Relaxed structures from a DFT study of SiI3OH adsorbed on Si-terminated Mo5Si3(110)

They can include metastable forms and reference structures, such as a clean host or a free molecule. Learned potentials proposed many of the starting structures, and made any amorphous part.

A slab (HI3Mo30OSi25), relaxed in rev-vdW-DF2 with the first 21 atoms held:
60
Lattice="10.0396 0 0 -0.743 10.012 0 0 0 25" pbc="T T F"
Si 9.141 0.834 6
Si 7.344 2.503 6
Si 5.547 4.172 6
Si 3.75 5.84 6
Si 1.953 7.509 6
Si 0.156 9.178 6
Mo 6.842 0.161 7.01
Mo 1.4 1.508 7.01
Mo 3.248 3.498 7.01
Mo 7.846 4.845 7.01
Mo -0.346 6.835 7.01
Mo 4.251 8.183 7.01
Si 4.121 0.834 7.129
Si 0.527 4.172 7.129
Si 6.973 7.509 7.129
Mo 8.93 2.409 8.058
Mo 5.758 2.597 8.058
Mo 5.335 5.746 8.058
Mo 2.164 5.935 8.058
Mo 1.741 9.083 8.058
Mo 8.61 9.272 8.058
Mo 5.008 0.01 9.408
Si 0.781 0.843 9.393
Si 7.465 0.835 9.38
Mo 1.416 3.345 9.438
Si 3.865 4.168 9.393
Si 7.222 4.168 9.381
Mo -0.359 4.993 9.409
Mo 7.857 6.689 9.43
Si 0.287 7.505 9.378
Si 3.624 7.511 9.379
Mo 6.092 8.327 9.428
Mo 3.237 1.657 9.455
Mo 8.947 2.4 10.738
Mo 5.728 2.602 10.738
Mo 5.348 5.756 10.724
Mo 2.172 5.917 10.739
Mo 1.736 9.114 10.736
Mo 8.604 9.257 10.719
Mo 6.834 0.153 11.731
Mo 7.867 4.859 11.734
Mo -0.36 6.815 11.726
Mo 4.261 8.193 11.727
Si 4.18 0.78 11.777
Si 0.497 4.196 11.751
Si 6.969 7.513 11.845
Mo 1.385 1.505 11.868
Mo 3.25 3.511 11.861
Si 7.335 2.504 12.738
Si 1.953 7.516 12.737
Si 9.103 0.795 12.775
Si 5.587 4.211 12.776
Si 3.774 5.879 12.787
Si 0.124 9.13 12.775
H -0.138 5.076 14.124
I 2.521 2.315 14.318
O 0.373 5.125 14.976
Si 0.88 3.806 15.766
I 9.115 2.281 16.441
I 2.25 4.58 17.638

A slab (HI3Mo30OSi25), relaxed in rev-vdW-DF2 with the first 21 atoms held:
60
Lattice="10.0396 0 0 -0.743 10.012 0 0 0 25" pbc="T T F"
Si 9.141 0.834 6
Si 7.344 2.503 6
Si 5.547 4.172 6
Si 3.75 5.84 6
Si 1.953 7.509 6
Si 0.156 9.178 6
Mo 6.842 0.161 7.01
Mo 1.4 1.508 7.01
Mo 3.248 3.498 7.01
Mo 7.846 4.845 7.01
Mo -0.346 6.835 7.01
Mo 4.251 8.183 7.01
Si 4.121 0.834 7.129
Si 0.527 4.172 7.129
Si 6.973 7.509 7.129
Mo 8.93 2.409 8.058
Mo 5.758 2.597 8.058
Mo 5.335 5.746 8.058
Mo 2.164 5.935 8.058
Mo 1.741 9.083 8.058
Mo 8.61 9.272 8.058
Mo 5.002 0.017 9.428
Si 0.767 0.838 9.378
Si 7.469 0.833 9.379
Mo 3.237 1.655 9.43
Mo 1.413 3.351 9.409
Si 3.872 4.175 9.381
Si 7.229 4.176 9.393
Mo -0.362 4.998 9.438
Si 0.273 7.501 9.393
Si 3.629 7.509 9.38
Mo 6.086 8.333 9.408
Mo 7.857 6.686 9.455
Mo 8.922 2.426 10.739
Mo 5.745 2.587 10.724
Mo 5.365 5.741 10.738
Mo 2.147 5.944 10.738
Mo 1.747 9.098 10.719
Mo 8.615 9.241 10.736
Mo 6.832 0.15 11.727
Mo 1.415 1.529 11.727
Mo 3.227 3.485 11.735
Mo 4.26 8.191 11.731
Si 4.125 0.831 11.846
Si 0.557 4.148 11.75
Si 6.913 7.563 11.777
Mo 7.844 4.832 11.861
Mo -0.332 6.838 11.867
Si 9.141 0.827 12.737
Si 3.758 5.839 12.738
Si 7.319 2.464 12.787
Si 5.507 4.132 12.776
Si 1.991 7.549 12.775
Si 0.188 9.226 12.775
H 1.206 3.276 14.126
I 8.574 6.028 14.318
O 0.691 3.226 14.976
Si 0.182 4.543 15.768
I 1.98 6.074 16.45
I 8.851 3.764 17.638

A slab (HI3Mo30OSi25), relaxed in rev-vdW-DF2 with the first 21 atoms held:
60
Lattice="10.0396 0 0 -0.743 10.012 0 0 0 25" pbc="T T F"
Si 9.141 0.834 6
Si 7.344 2.503 6
Si 5.547 4.172 6
Si 3.75 5.84 6
Si 1.953 7.509 6
Si 0.156 9.178 6
Mo 6.842 0.161 7.01
Mo 1.4 1.508 7.01
Mo 3.248 3.498 7.01
Mo 7.846 4.845 7.01
Mo -0.346 6.835 7.01
Mo 4.251 8.183 7.01
Si 4.121 0.834 7.129
Si 0.527 4.172 7.129
Si 6.973 7.509 7.129
Mo 8.93 2.409 8.058
Mo 5.758 2.597 8.058
Mo 5.335 5.746 8.058
Mo 2.164 5.935 8.058
Mo 1.741 9.083 8.058
Mo 8.61 9.272 8.058
Mo 5.002 0.017 9.429
Si 0.771 0.836 9.381
Si 7.469 0.831 9.38
Mo 3.238 1.656 9.43
Mo 1.411 3.349 9.409
Si 3.869 4.179 9.378
Si 7.228 4.179 9.393
Mo -0.363 4.997 9.438
Si 0.276 7.5 9.393
Si 3.628 7.508 9.379
Mo 6.085 8.333 9.408
Mo 7.858 6.688 9.455
Mo 8.919 2.425 10.738
Mo 5.744 2.59 10.719
Mo 5.367 5.743 10.736
Mo 2.146 5.941 10.739
Mo 1.751 9.097 10.724
Mo 8.617 9.243 10.738
Mo 6.835 0.152 11.731
Mo 1.413 1.53 11.735
Mo 3.228 3.482 11.727
Si 0.553 4.144 11.75
Mo 4.261 8.194 11.727
Si 4.125 0.832 11.846
Si 6.914 7.564 11.777
Mo 7.844 4.831 11.867
Mo -0.333 6.839 11.861
Si 9.143 0.827 12.738
Si 3.757 5.841 12.737
Si 7.307 2.462 12.775
Si 5.502 4.136 12.776
Si 1.99 7.537 12.787
Si 0.193 9.221 12.776
H 1.474 3.564 14.122
I 8.568 6.022 14.318
O 1.489 4.083 14.971
Si 0.138 4.494 15.764
I 8.786 2.587 16.446
I 0.816 5.922 17.629
